Relaxed crystal structures

FeRh4Si2 (Pnma), relaxed in r2SCAN:
{"group": "Pnma", "cell": {"a": 5.252, "b": 3.96, "c": 17.617}, "sites": [["Fe", "4c", 0.116, 0.25, 0.2383], ["Rh", "4c", 0.335, 0.75, 0.0279], ["Rh", "4c", 0.0233, 0.25, 0.0878], ["Rh", "4c", 0.5176, 0.25, 0.1268], ["Rh", "4c", 0.85, 0.75, 0.1896], ["Si", "4c", 0.7901, 0.75, 0.0464], ["Si", "4c", 0.3061, 0.75, 0.1665]]}
